Relaxed point defects in Bi3ScS6 (R-3)

Each is one defect in a periodic cell, named by the atoms that it adds and removes. Nearby atoms may have rearranged, and its site needn't be the most stable one. Unless it was free, the lattice is the bulk crystal's, which may come from another functional.

W in place of one Sc atom (Bi18S36Sc5W, atomic moments summing to 2.6 μB), relaxed in HSE06:
60
Lattice="5.8703 -10.1676 0 -5.8703 -10.1676 0 0 0 -13.0884" pbc="T T T"
S -0.749 -11.528 -12.262
S -1.373 -15.25 -12.25
S 2.152 -13.904 -12.249
S 3.933 -9.861 -11.575
S -4.625 -8.653 -11.599
S 0.688 -1.832 -11.571
Bi -2.782 -6.189 -11.357
Bi 1.909 -4.676 -11.354
Bi 0.859 -9.486 -11.348
Sc 0 -13.56 -10.874
Bi -0.884 -17.675 -10.476
Bi 4.002 -12.279 -10.463
Bi -3.116 -10.725 -10.464
S -1.29 -8.389 -10.269
S 2.029 -7.086 -10.304
S -0.753 -4.869 -10.304
S -2.186 -13.25 -9.552
S 0.8 -15.603 -9.545
S 1.348 -11.819 -9.55
Sc -0.006 -6.781 -8.738
S -0.789 -18.304 -7.906
S 4.521 -11.894 -7.893
S -3.703 -10.492 -7.895
S 0.727 -8.691 -7.154
S -2.029 -6.464 -7.159
S 1.292 -5.182 -7.208
Bi 0.878 -16.243 -6.971
Bi -2.77 -12.998 -6.978
Bi 1.878 -11.443 -6.976
Sc 5.869 -10.168 -6.543
Bi -1.883 -8.895 -6.109
Bi 2.767 -7.34 -6.109
Bi -0.88 -4.094 -6.116
S -1.295 -15.156 -5.878
S 2.026 -13.874 -5.927
S -0.73 -11.647 -5.931
S 3.7 -9.846 -5.192
S -4.525 -8.443 -5.193
S 0.786 -2.034 -5.181
Sc 0.003 -13.557 -4.348
S -1.352 -8.518 -3.536
S 2.183 -7.088 -3.534
S -0.803 -4.734 -3.542
S 0.749 -15.469 -2.781
S -2.032 -13.252 -2.783
S 1.288 -11.948 -2.818
Bi 3.113 -9.612 -2.622
Bi -4.007 -8.059 -2.622
Bi 0.881 -2.661 -2.611
Sc -0.004 -6.777 -2.213
Bi -1.912 -15.66 -1.732
Bi 2.778 -14.148 -1.729
Bi -0.861 -10.852 -1.738
S -0.692 -18.505 -1.514
S 4.622 -11.686 -1.487
S -3.935 -10.476 -1.51
S 0.747 -8.809 -0.825
S -2.156 -6.434 -0.838
S 1.369 -5.086 -0.836
W -0.002 -0.002 0.001

W in place of one Sc atom (Bi18S36Sc5W, charge -1, atomic moments summing to 1.9 μB), relaxed in HSE06:
60
Lattice="5.8703 -10.1676 0 -5.8703 -10.1676 0 0 0 -13.0884" pbc="T T T"
W -0.023 -20.264 -13.082
S -1.429 -15.127 -12.291
S -0.743 -11.558 -12.251
S 2.156 -13.918 -12.232
S 3.865 -9.962 -11.632
S -4.505 -8.74 -11.574
S 0.659 -1.811 -11.58
Bi 1.925 -4.667 -11.354
Bi 0.82 -9.499 -11.329
Bi -2.809 -6.189 -11.32
Bi -0.919 -17.833 -10.885
Sc 0.01 -13.587 -10.827
Bi 3.995 -12.365 -10.423
Bi -3.092 -10.748 -10.429
S 2.038 -7.09 -10.355
S -0.759 -4.885 -10.288
S -1.297 -8.415 -10.213
S 0.834 -15.648 -9.609
S -2.178 -13.364 -9.499
S 1.337 -11.827 -9.533
Sc 0.028 -6.787 -8.726
S -0.879 -18.3 -7.866
S 4.537 -11.901 -7.871
S -3.72 -10.505 -7.875
S 0.766 -8.703 -7.187
S -2.021 -6.48 -7.179
S 1.294 -5.177 -7.205
Bi 0.781 -16.349 -7.065
Bi -2.782 -13.038 -6.962
Bi 1.882 -11.475 -6.961
Sc 5.834 -10.106 -6.543
Bi -1.866 -8.889 -6.131
Bi 2.821 -7.385 -6.12
Bi -0.893 -4.092 -6.122
S -0.718 -11.662 -5.958
S -1.275 -15.174 -5.882
S 2.04 -13.879 -5.94
S -4.484 -8.453 -5.196
S 0.731 -2.01 -5.172
S 3.677 -9.849 -5.149
Sc 0.036 -13.552 -4.374
S -1.336 -8.523 -3.548
S 2.177 -7.075 -3.507
S -0.83 -4.723 -3.534
S -2.054 -13.231 -2.864
S 0.757 -15.451 -2.783
S 1.273 -11.929 -2.812
Bi 3.101 -9.594 -2.589
Bi -3.99 -8.047 -2.632
Bi 0.861 -2.627 -2.621
Sc -0.012 -6.766 -2.22
Bi -1.971 -15.621 -1.767
Bi 2.786 -14.162 -1.728
Bi -0.863 -10.85 -1.722
S -0.687 -18.463 -1.553
S 4.622 -11.649 -1.477
S -3.954 -10.461 -1.508
S 0.681 -8.794 -0.795
S -2.17 -6.418 -0.849
S 1.354 -5.08 -0.84

W in place of one Sc atom (Bi18S36Sc5W, charge -2, atomic moments summing to 1 μB), relaxed in HSE06:
60
Lattice="5.8703 -10.1676 0 -5.8703 -10.1676 0 0 0 -13.0884" pbc="T T T"
S -0.669 -11.548 -12.261
S -1.29 -15.274 -12.233
S 2.187 -13.893 -12.241
S 3.913 -9.736 -11.689
S -4.653 -8.868 -11.66
S 1.062 -1.927 -11.571
Bi -2.766 -6.169 -11.376
Bi 0.886 -9.497 -11.303
Bi 2.033 -4.78 -11.269
Bi 4.317 -12.247 -11.147
Sc 0.047 -13.553 -10.794
Bi -0.792 -17.728 -10.471
Bi -2.908 -10.743 -10.392
S -0.723 -4.898 -10.407
S -1.27 -8.333 -10.292
S 2.105 -7.153 -10.106
S 0.888 -15.597 -9.5
S -2.159 -13.323 -9.522
S 1.162 -11.709 -9.508
Sc -0.056 -6.753 -8.698
S -0.723 -18.367 -7.908
S -3.726 -10.496 -7.877
S 4.453 -11.967 -7.839
S 1.211 -5.101 -7.247
S 0.663 -8.661 -7.119
S -2.08 -6.457 -7.143
Bi 1.933 -11.473 -7.027
Bi 0.895 -16.27 -6.94
Bi -2.839 -12.929 -6.915
Sc -0.047 -0.137 -6.525
Bi 2.731 -7.276 -6.156
Bi -1.923 -8.875 -6.094
Bi -0.836 -3.887 -6.067
S -1.33 -15.158 -5.912
S 1.956 -13.861 -5.912
S -0.832 -11.625 -5.841
S 3.662 -9.759 -5.22
S -4.582 -8.491 -5.163
S 0.854 -2.048 -5.13
Sc -0.099 -13.559 -4.362
S 2.132 -6.906 -3.619
S -1.383 -8.531 -3.521
S -0.9 -4.707 -3.44
S 0.706 -15.52 -2.855
S 1.232 -11.937 -2.872
S -2.083 -13.31 -2.692
Bi 2.987 -9.569 -2.698
Bi -4.12 -8.055 -2.611
Sc -0.052 -6.757 -2.254
Bi 0.807 -2.574 -2.133
Bi 2.773 -14.199 -1.818
Bi -1.946 -15.703 -1.71
S 4.387 -11.604 -1.688
Bi -0.861 -10.834 -1.732
S -0.702 -18.664 -1.448
S -3.938 -10.473 -1.447
S -2.198 -6.438 -0.854
S 0.674 -8.798 -0.833
S 1.41 -5.246 -0.747
W -0.073 -0.346 0

W in place of one Sc atom (Bi18S36Sc5W, charge -3), relaxed in HSE06:
60
Lattice="5.8703 -10.1676 0 -5.8703 -10.1676 0 0 0 -13.0884" pbc="T T T"
S -0.638 -11.56 -12.276
S -1.275 -15.264 -12.244
S 2.279 -13.786 -12.184
S -4.482 -12.238 -11.921
S 3.778 -9.605 -11.924
S -4.698 -8.99 -11.599
Bi 0.874 -9.474 -11.288
Bi -2.738 -6.075 -11.342
Bi 2.047 -4.792 -11.27
Bi 4.608 -11.962 -11.129
Sc 0.094 -13.553 -10.797
Bi -0.841 -17.805 -10.519
Bi -2.852 -10.85 -10.437
S -1.294 -8.327 -10.29
S -0.703 -4.87 -10.33
S 2.106 -7.192 -10.041
S 0.894 -15.589 -9.507
S -2.144 -13.393 -9.53
S 1.032 -11.65 -9.439
Sc -0.071 -6.773 -8.7
S -0.74 -18.407 -7.936
S -3.787 -10.561 -7.917
S 4.395 -11.967 -7.775
S 1.185 -5.112 -7.225
S 0.629 -8.667 -7.073
S -2.095 -6.466 -7.12
Bi 0.88 -16.28 -6.974
Bi 1.875 -11.469 -6.987
Bi -2.882 -12.925 -6.919
Sc -0.056 -0.149 -6.515
Bi 2.716 -7.272 -6.151
Bi -1.948 -8.885 -6.097
Bi -0.846 -3.885 -6.023
S -1.337 -15.178 -5.916
S 1.92 -13.887 -5.925
S -0.877 -11.64 -5.804
S 3.655 -9.736 -5.186
S -4.61 -8.502 -5.159
S 0.871 -2.061 -5.118
Sc -0.11 -13.585 -4.354
S 2.106 -6.897 -3.63
S -1.383 -8.533 -3.547
S -0.932 -4.686 -3.408
S 1.23 -11.918 -2.885
S 0.708 -15.508 -2.827
S -2.07 -13.338 -2.679
Bi 2.998 -9.549 -2.677
Bi -4.137 -8.034 -2.614
Sc -0.085 -6.747 -2.264
Bi 0.859 -2.579 -2.047
S 4.43 -11.597 -1.761
Bi -1.93 -15.729 -1.704
Bi 2.761 -14.139 -1.747
Bi -0.887 -10.827 -1.744
S -3.914 -10.447 -1.46
S -0.668 -18.661 -1.448
S 0.594 -8.79 -0.833
S -2.201 -6.396 -0.833
S 1.419 -5.319 -0.74
W -0.074 -0.389 -0.018

Ta in place of one Bi atom (Bi17S36Sc6Ta, charge +2), loosely relaxed in r2SCAN+rVV10:
60
Lattice="5.8703 -10.1676 0 -5.8703 -10.1676 0 0 0 -13.0884" pbc="T T T"
Sc -0.03 -20.226 -13.047
S -0.751 -11.608 -12.316
S 2.148 -13.933 -12.232
S -1.293 -15.664 -12.057
S 0.765 -1.859 -11.517
S 0.97 -18.453 -11.448
Bi 0.917 -9.583 -11.36
Bi -2.836 -6.234 -11.35
S 3.945 -9.629 -11.297
Bi 1.9 -4.629 -11.314
Sc -0.011 -13.632 -10.916
Bi 4.08 -12.337 -10.459
Bi -2.994 -10.809 -10.463
Ta -1.03 -17.63 -10.407
S -1.216 -8.369 -10.362
S 2.271 -7.095 -10.282
S -0.694 -4.858 -10.339
S 0.485 -15.75 -9.554
S -2.171 -13.18 -9.559
S 1.352 -11.93 -9.554
Sc 0.016 -6.799 -8.735
S -0.906 -18.331 -8.148
S 4.549 -11.974 -7.906
S -3.698 -10.437 -7.926
S -2.047 -6.451 -7.27
S 0.732 -8.71 -7.197
S 1.297 -5.173 -7.246
Bi 1.832 -11.436 -6.979
Bi 0.898 -16.211 -6.947
Bi -2.838 -12.957 -6.919
Sc -0.009 -0.021 -6.576
Bi -1.911 -8.899 -6.149
Bi 2.778 -7.301 -6.115
Bi -0.887 -4.103 -6.102
S -1.332 -15.166 -5.892
S 2 -13.931 -5.93
S -0.757 -11.623 -5.883
S 3.699 -9.853 -5.266
S -4.56 -8.428 -5.252
S 0.798 -2.006 -5.16
Sc -0.046 -13.591 -4.346
S -1.33 -8.484 -3.552
S 2.201 -7.023 -3.518
S -0.788 -4.722 -3.485
S 1.307 -11.993 -2.878
S 0.705 -15.498 -2.779
S -2.08 -13.266 -2.776
Bi 3.076 -9.674 -2.646
Bi -3.978 -8.031 -2.639
Bi 0.896 -2.653 -2.52
Sc 0.002 -6.779 -2.154
Bi -0.889 -10.857 -1.809
Bi -1.912 -15.782 -1.741
Bi 2.768 -14.124 -1.75
S -0.756 -18.427 -1.634
S 4.508 -11.725 -1.363
S -3.813 -10.418 -1.408
S 0.859 -8.836 -0.835
S -2.208 -6.539 -0.798
S 1.328 -5.013 -0.794

Ta in place of one Bi atom (Bi17S36Sc6Ta), loosely relaxed in r2SCAN+rVV10:
60
Lattice="5.8703 -10.1676 0 -5.8703 -10.1676 0 0 0 -13.0884" pbc="T T T"
Sc 0.075 -20.156 -12.973
S -0.888 -11.689 -12.355
S 1.932 -14.113 -12.34
S -1.264 -15.669 -12.082
S 3.939 -9.152 -11.562
Bi 1.18 -10.05 -11.525
S 0.851 -1.772 -11.513
Bi 3.356 -12.208 -11.307
S -4.791 -8.33 -11.303
Bi -2.683 -6.415 -11.233
Bi 1.819 -4.472 -11.238
Sc -0.132 -13.681 -10.895
Bi -2.994 -10.69 -10.455
S -1.101 -8.33 -10.441
Ta -1.045 -17.485 -10.315
S -0.637 -4.812 -10.286
S 2.527 -6.724 -9.823
S 0.574 -15.707 -9.521
S -2.211 -13.152 -9.523
S 1.318 -12.093 -9.512
Sc 0.049 -6.784 -8.789
S -0.799 -18.339 -8.07
S 4.521 -11.964 -7.937
S -3.727 -10.46 -7.872
S -2.04 -6.434 -7.291
S 0.752 -8.734 -7.236
S 1.238 -5.151 -7.132
Bi 2.07 -11.482 -6.965
Bi 0.919 -16.247 -6.931
Bi -2.845 -12.934 -6.877
Sc 5.797 -10.263 -6.579
Bi -1.887 -8.893 -6.204
Bi 2.758 -7.305 -6.161
Bi -0.894 -3.977 -6.132
S -1.326 -15.17 -5.904
S -0.792 -11.614 -5.86
S 2.001 -13.919 -5.847
S -4.548 -8.455 -5.259
S 3.676 -9.845 -5.218
S 0.787 -2.006 -5.066
Sc -0.089 -13.562 -4.37
S -1.315 -8.487 -3.59
S 2.213 -7.074 -3.517
S -0.787 -4.734 -3.468
S 1.298 -12.007 -2.87
S 0.696 -15.506 -2.827
S -2.119 -13.316 -2.746
Bi -3.955 -8.032 -2.701
Bi 3.041 -9.662 -2.565
Bi 0.879 -2.732 -2.421
Sc -0.002 -6.798 -2.155
Bi 2.767 -14.2 -1.806
Bi -0.923 -10.876 -1.847
S -0.695 -18.445 -1.679
Bi -1.905 -15.829 -1.695
S -3.829 -10.414 -1.513
S 4.481 -11.757 -1.126
S 0.84 -8.907 -0.887
S -2.172 -6.554 -0.778
S 1.35 -5.088 -0.767

Ta in place of one Bi atom (Bi17S36Sc6Ta, charge -2, atomic moments summing to 1.4 μB), loosely relaxed in r2SCAN+rVV10:
60
Lattice="5.8703 -10.1676 0 -5.8703 -10.1676 0 0 0 -13.0884" pbc="T T T"
Sc 0.056 -20.12 -12.935
S 1.911 -14.124 -12.362
S -0.901 -11.709 -12.327
S -1.313 -15.698 -12.097
Bi 1.184 -10.082 -11.528
S 3.938 -9.197 -11.519
S 0.852 -1.76 -11.541
Bi 3.383 -12.189 -11.374
S -4.725 -8.342 -11.31
Bi -2.677 -6.393 -11.225
Bi 1.88 -4.526 -11.219
Sc -0.155 -13.765 -10.884
Bi -3.046 -10.621 -10.473
S -1.087 -8.303 -10.456
Ta -1.01 -17.456 -10.302
S -0.631 -4.797 -10.292
S 2.525 -6.73 -9.767
S 0.602 -15.721 -9.465
S -2.226 -13.163 -9.525
S 1.334 -12.132 -9.547
Sc 0.076 -6.761 -8.807
S -0.789 -18.321 -8.008
S 4.522 -11.958 -7.959
S -3.735 -10.471 -7.871
S 0.737 -8.742 -7.271
S -2.024 -6.436 -7.264
S 1.216 -5.129 -7.117
Bi 2.068 -11.478 -7.001
Bi 0.928 -16.304 -6.855
Bi -2.864 -12.969 -6.893
Sc 5.776 -10.243 -6.597
Bi -1.867 -8.906 -6.2
Bi 2.803 -7.351 -6.245
Bi -0.908 -3.944 -6.134
S -1.337 -15.177 -5.878
S 2.001 -13.887 -5.853
S -0.776 -11.625 -5.903
S 3.656 -9.843 -5.218
S -4.528 -8.499 -5.232
S 0.78 -1.989 -5.084
Sc -0.088 -13.54 -4.375
S -1.29 -8.507 -3.588
S 2.214 -7.116 -3.505
S -0.781 -4.738 -3.477
S 0.713 -15.489 -2.848
S -2.107 -13.259 -2.756
S 1.272 -11.991 -2.846
Bi -3.957 -7.984 -2.69
Bi 2.957 -9.637 -2.538
Bi 0.884 -2.744 -2.407
Sc 0.02 -6.793 -2.152
Bi -1.899 -15.875 -1.751
Bi 2.791 -14.192 -1.806
Bi -0.999 -10.878 -1.817
S -0.673 -18.439 -1.703
S -3.857 -10.396 -1.519
S 4.481 -11.76 -1.114
S 0.829 -8.874 -0.859
S -2.157 -6.535 -0.778
S 1.331 -5.046 -0.789

Ta in place of one Bi atom (Bi17S36Sc6Ta, charge -4), loosely relaxed in r2SCAN+rVV10:
60
Lattice="5.8703 -10.1676 0 -5.8703 -10.1676 0 0 0 -13.0884" pbc="T T T"
Sc -5.742 -9.957 -12.977
S 1.901 -14.109 -12.411
S -0.887 -11.786 -12.352
S -1.27 -15.72 -12.059
S 3.968 -9.151 -11.631
Bi 3.468 -12.194 -11.541
Bi 1.124 -10.214 -11.483
S 0.876 -1.743 -11.466
Bi -2.697 -6.385 -11.262
S -4.699 -8.378 -11.245
Bi 1.878 -4.524 -11.242
Sc -0.086 -13.775 -10.827
Bi -2.978 -10.694 -10.432
S -1.102 -8.271 -10.429
S -0.632 -4.777 -10.353
Ta -0.982 -17.485 -10.318
S 2.535 -6.75 -9.803
S 1.382 -12.158 -9.563
S 0.62 -15.773 -9.468
S -2.192 -13.211 -9.5
Sc 0.074 -6.707 -8.813
S -0.774 -18.311 -8.061
S 4.554 -11.92 -7.995
S -3.736 -10.483 -7.888
S 0.753 -8.716 -7.367
S -1.981 -6.379 -7.231
S 1.196 -5.064 -7.162
Bi 2.179 -11.352 -6.962
Bi -2.876 -12.989 -6.864
Bi 1.018 -16.332 -6.79
Sc 5.746 -10.2 -6.591
Bi -1.804 -8.955 -6.247
Bi 2.823 -7.369 -6.242
Bi -0.949 -3.904 -6.165
S -1.316 -15.177 -5.918
S 1.995 -13.817 -5.946
S -0.764 -11.615 -5.942
S -4.458 -8.517 -5.282
S 3.671 -9.775 -5.215
S 0.79 -1.942 -5.097
Sc -0.065 -13.548 -4.367
S -1.162 -8.586 -3.681
S 2.079 -7.042 -3.654
S -0.801 -4.683 -3.503
S 0.86 -15.517 -3
S 1.301 -11.954 -2.906
S -2.101 -13.307 -2.791
Bi -3.857 -7.932 -2.739
Bi 0.974 -2.681 -2.425
Sc -0.07 -6.764 -2.217
Bi 2.74 -14.111 -1.909
Bi -1.012 -10.988 -1.916
Bi 2.795 -9.007 -1.919
S -0.347 -18.396 -1.701
Bi -2.153 -16.289 -1.478
S -3.769 -10.411 -1.497
S 4.554 -11.775 -1.021
S -2.208 -6.485 -0.829
S 1.238 -5.027 -0.779
S 0.444 -8.778 -0.735

Ta in place of one Bi atom (Bi17S36Sc6Ta, charge -3, atomic moments summing to 0.7 μB), loosely relaxed in r2SCAN+rVV10:
60
Lattice="5.8703 -10.1676 0 -5.8703 -10.1676 0 0 0 -13.0884" pbc="T T T"
Sc -5.715 -9.957 -12.986
S 1.909 -14.102 -12.4
S -0.887 -11.757 -12.352
S -1.261 -15.695 -12.047
S 3.97 -9.144 -11.668
Bi 3.458 -12.188 -11.552
Bi 1.111 -10.183 -11.464
S 0.897 -1.743 -11.481
Bi -2.685 -6.391 -11.273
S -4.694 -8.385 -11.24
Bi 1.866 -4.502 -11.237
Sc -0.092 -13.714 -10.851
Bi -2.98 -10.676 -10.418
S -1.093 -8.273 -10.447
Ta -1.003 -17.508 -10.341
S -0.638 -4.779 -10.343
S 2.531 -6.742 -9.81
S 0.613 -15.746 -9.502
S -2.186 -13.19 -9.496
S 1.38 -12.145 -9.534
Sc 0.075 -6.72 -8.82
S -0.78 -18.31 -8.043
S 4.541 -11.936 -7.963
S -3.749 -10.495 -7.871
S 0.755 -8.743 -7.375
S -1.994 -6.409 -7.261
S 1.222 -5.097 -7.166
Bi 2.134 -11.408 -6.96
Bi 0.955 -16.266 -6.878
Bi -2.852 -12.968 -6.868
Sc 5.74 -10.22 -6.558
Bi 2.823 -7.428 -6.275
Bi -1.828 -8.931 -6.234
Bi -0.897 -3.946 -6.147
S -1.315 -15.186 -5.901
S 2.002 -13.847 -5.898
S -0.77 -11.622 -5.907
S -4.479 -8.472 -5.302
S 3.661 -9.782 -5.201
S 0.784 -1.968 -5.08
Sc -0.078 -13.553 -4.332
S -1.147 -8.574 -3.685
S 2.098 -7.022 -3.628
S -0.791 -4.695 -3.496
S 0.839 -15.507 -2.942
S 1.306 -11.953 -2.9
Bi -3.866 -7.904 -2.764
S -2.099 -13.318 -2.745
Bi 1 -2.683 -2.407
Sc -0.063 -6.768 -2.19
Bi 2.791 -9.044 -2.048
Bi 2.755 -14.102 -1.902
Bi -1.014 -10.965 -1.926
S -0.355 -18.415 -1.741
Bi -2.138 -16.311 -1.48
S -3.765 -10.4 -1.52
S 4.543 -11.746 -1.021
S -2.208 -6.493 -0.826
S 1.245 -5.03 -0.76
S 0.489 -8.799 -0.747

Ta in place of one Bi atom (Bi17S36Sc6Ta, charge -1, atomic moments summing to 0.7 μB), loosely relaxed in r2SCAN+rVV10:
60
Lattice="5.8703 -10.1676 0 -5.8703 -10.1676 0 0 0 -13.0884" pbc="T T T"
Sc 0.066 -20.145 -12.957
S 1.922 -14.121 -12.354
S -0.898 -11.707 -12.343
S -1.288 -15.657 -12.083
Bi 1.195 -10.068 -11.528
S 3.945 -9.192 -11.546
S 0.83 -1.77 -11.531
Bi 3.384 -12.201 -11.349
S -4.757 -8.342 -11.311
Bi -2.675 -6.413 -11.227
Bi 1.857 -4.521 -11.217
Sc -0.127 -13.715 -10.87
Bi -3.033 -10.669 -10.479
S -1.096 -8.327 -10.451
Ta -1.013 -17.487 -10.311
S -0.641 -4.807 -10.298
S 2.516 -6.747 -9.822
S 0.585 -15.723 -9.489
S -2.213 -13.154 -9.522
S 1.345 -12.108 -9.533
Sc 0.067 -6.776 -8.811
S -0.808 -18.305 -8.019
S 4.52 -11.958 -7.95
S -3.738 -10.461 -7.882
S 0.731 -8.738 -7.26
S -2.034 -6.435 -7.285
S 1.222 -5.135 -7.14
Bi 2.073 -11.472 -6.983
Bi 0.921 -16.301 -6.881
Bi -2.867 -12.947 -6.889
Sc 5.784 -10.241 -6.598
Bi -1.879 -8.903 -6.211
Bi 2.759 -7.315 -6.202
Bi -0.911 -3.964 -6.138
S -1.334 -15.166 -5.903
S 1.999 -13.891 -5.852
S -0.799 -11.62 -5.871
S 3.659 -9.846 -5.219
S -4.538 -8.496 -5.238
S 0.769 -1.993 -5.074
Sc -0.09 -13.555 -4.379
S -1.308 -8.485 -3.596
S 2.222 -7.075 -3.514
S -0.781 -4.737 -3.479
S 1.279 -12.005 -2.852
S 0.691 -15.515 -2.847
S -2.125 -13.316 -2.748
Bi -3.944 -8.037 -2.691
Bi 3.023 -9.641 -2.566
Bi 0.86 -2.736 -2.424
Sc 0.008 -6.795 -2.161
Bi 2.755 -14.209 -1.81
Bi -0.942 -10.889 -1.818
S -0.697 -18.448 -1.689
Bi -1.922 -15.831 -1.679
S -3.838 -10.417 -1.511
S 4.477 -11.759 -1.134
S 0.821 -8.9 -0.881
S -2.163 -6.542 -0.781
S 1.338 -5.078 -0.768

Ta in place of one Bi atom (Bi17S36Sc6Ta, charge +1, atomic moments summing to 0.7 μB), loosely relaxed in r2SCAN+rVV10:
60
Lattice="5.8703 -10.1676 0 -5.8703 -10.1676 0 0 0 -13.0884" pbc="T T T"
Sc -0.034 -20.217 -13.033
S -0.741 -11.608 -12.306
S 2.139 -13.934 -12.237
S -1.299 -15.637 -12.089
S 0.751 -1.866 -11.527
S 1.022 -18.492 -11.433
Bi 0.931 -9.58 -11.343
S 3.942 -9.635 -11.345
Bi -2.83 -6.236 -11.332
Bi 1.901 -4.659 -11.311
Sc -0.022 -13.664 -10.907
Bi 4.05 -12.255 -10.475
Bi -3.021 -10.798 -10.475
Ta -0.971 -17.586 -10.407
S -1.211 -8.376 -10.357
S -0.683 -4.863 -10.337
S 2.294 -7.085 -10.232
S -2.186 -13.192 -9.561
S 1.337 -11.928 -9.561
S 0.515 -15.754 -9.536
Sc 0.035 -6.791 -8.755
S -0.886 -18.308 -8.088
S 4.546 -11.967 -7.914
S -3.706 -10.447 -7.929
S -2.048 -6.465 -7.274
S 0.722 -8.714 -7.204
S 1.284 -5.17 -7.225
Bi 1.848 -11.441 -6.983
Bi 0.87 -16.3 -6.911
Bi -2.851 -12.978 -6.922
Sc 5.833 -10.145 -6.611
Bi -1.897 -8.911 -6.157
Bi 2.785 -7.324 -6.137
Bi -0.929 -4.101 -6.11
S -1.337 -15.167 -5.877
S 2.002 -13.911 -5.939
S -0.753 -11.63 -5.897
S 3.686 -9.862 -5.246
S -4.548 -8.472 -5.225
S 0.767 -1.999 -5.183
Sc -0.033 -13.58 -4.357
S -1.323 -8.485 -3.558
S 2.196 -7.033 -3.526
S -0.792 -4.722 -3.496
S 1.301 -11.984 -2.865
S 0.713 -15.495 -2.794
S -2.074 -13.254 -2.781
Bi 3.074 -9.656 -2.628
Bi -3.957 -8.03 -2.625
Bi 0.878 -2.651 -2.549
Sc 0.01 -6.779 -2.161
Bi -0.901 -10.865 -1.789
Bi -1.917 -15.772 -1.732
Bi 2.764 -14.121 -1.748
S -0.745 -18.419 -1.64
S 4.52 -11.726 -1.379
S -3.812 -10.419 -1.42
S 0.848 -8.827 -0.822
S -2.191 -6.529 -0.791
S 1.318 -5.011 -0.808

Ta in place of one Bi atom (Bi17S36Sc6Ta, charge +2), relaxed in HSE06:
60
Lattice="5.8703 -10.1676 0 -5.8703 -10.1676 0 0 0 -13.0884" pbc="T T T"
Sc -0.038 -20.219 -13.054
S -0.735 -11.591 -12.306
S 2.154 -13.94 -12.229
S -1.298 -15.66 -12.042
S 0.942 -18.429 -11.455
S 0.759 -1.838 -11.499
Bi 0.888 -9.57 -11.386
Bi -2.795 -6.215 -11.373
S 3.945 -9.624 -11.292
Bi 1.899 -4.671 -11.329
Sc -0.007 -13.633 -10.919
Ta -1.021 -17.63 -10.402
Bi 4.094 -12.291 -10.429
Bi -3.027 -10.818 -10.429
S -1.194 -8.356 -10.37
S 2.275 -7.097 -10.3
S -0.684 -4.866 -10.347
S 0.448 -15.75 -9.55
S -2.167 -13.166 -9.564
S 1.373 -11.938 -9.563
Sc 0.033 -6.803 -8.726
S -0.894 -18.321 -8.169
S 4.528 -11.962 -7.894
S -3.694 -10.467 -7.904
S 0.733 -8.703 -7.166
S -2.029 -6.456 -7.245
S 1.29 -5.179 -7.211
Bi 0.871 -16.189 -6.963
Bi 1.816 -11.47 -7.007
Bi -2.807 -12.946 -6.932
Sc 5.858 -10.183 -6.574
Bi -1.903 -8.866 -6.129
Bi 2.753 -7.322 -6.096
Bi -0.862 -4.119 -6.083
S 1.977 -13.937 -5.96
S -1.329 -15.168 -5.901
S -0.754 -11.637 -5.898
S 3.699 -9.843 -5.264
S -4.54 -8.439 -5.258
S 0.781 -2.018 -5.172
Sc -0.049 -13.596 -4.342
S -1.347 -8.476 -3.541
S 2.205 -7.045 -3.509
S -0.762 -4.714 -3.478
S 1.293 -11.998 -2.861
S 0.706 -15.491 -2.763
S -2.066 -13.282 -2.754
Bi 3.111 -9.662 -2.66
Bi -3.977 -8.059 -2.655
Bi 0.875 -2.645 -2.54
Sc 0.003 -6.781 -2.152
Bi -0.874 -10.879 -1.793
S -0.754 -18.427 -1.654
Bi -1.912 -15.769 -1.734
Bi 2.734 -14.134 -1.732
S 4.527 -11.72 -1.402
S -3.837 -10.415 -1.444
S 0.827 -8.857 -0.848
S -2.205 -6.51 -0.806
S 1.347 -5.031 -0.798

Ta in place of one Bi atom (Bi17S36Sc6Ta, charge +1, atomic moments summing to 0.7 μB), relaxed in HSE06:
60
Lattice="5.8703 -10.1676 0 -5.8703 -10.1676 0 0 0 -13.0884" pbc="T T T"
Sc -0.041 -20.212 -13.036
S -0.733 -11.586 -12.298
S 2.15 -13.936 -12.234
S -1.3 -15.627 -12.088
S 0.751 -1.843 -11.506
S 1.005 -18.466 -11.447
Bi 0.896 -9.554 -11.372
Bi -2.778 -6.213 -11.359
S 3.939 -9.646 -11.334
Bi 1.894 -4.701 -11.324
Sc -0.017 -13.65 -10.923
Ta -0.952 -17.572 -10.422
Bi 4.056 -12.199 -10.445
Bi -3.054 -10.81 -10.433
S -1.203 -8.363 -10.356
S 2.297 -7.089 -10.25
S -0.67 -4.881 -10.347
S -2.18 -13.173 -9.565
S 1.351 -11.927 -9.565
S 0.471 -15.742 -9.538
Sc 0.052 -6.795 -8.745
S -0.872 -18.297 -8.084
S 4.525 -11.948 -7.894
S -3.701 -10.479 -7.899
S -2.032 -6.468 -7.256
S 0.728 -8.706 -7.175
S 1.281 -5.176 -7.199
Bi 1.833 -11.489 -6.995
Bi 0.817 -16.29 -6.947
Bi -2.818 -12.965 -6.931
Sc 5.826 -10.133 -6.608
Bi -1.888 -8.868 -6.139
Bi 2.764 -7.349 -6.118
Bi -0.891 -4.118 -6.095
S 1.984 -13.918 -5.96
S -1.333 -15.172 -5.878
S -0.758 -11.643 -5.903
S 3.688 -9.844 -5.238
S -4.528 -8.473 -5.232
S 0.75 -2.011 -5.19
Sc -0.029 -13.587 -4.351
S -1.344 -8.472 -3.547
S 2.196 -7.06 -3.515
S -0.77 -4.715 -3.488
S 0.715 -15.485 -2.767
S -2.051 -13.271 -2.752
S 1.293 -11.989 -2.846
Bi 3.103 -9.641 -2.643
Bi -3.961 -8.055 -2.643
Bi 0.864 -2.643 -2.574
Sc 0.012 -6.78 -2.158
Bi -0.884 -10.888 -1.779
S -0.746 -18.419 -1.654
Bi -1.915 -15.759 -1.723
Bi 2.733 -14.129 -1.729
S -3.837 -10.417 -1.462
S 4.547 -11.72 -1.425
S 0.812 -8.845 -0.836
S -2.19 -6.5 -0.8
S 1.344 -5.036 -0.809
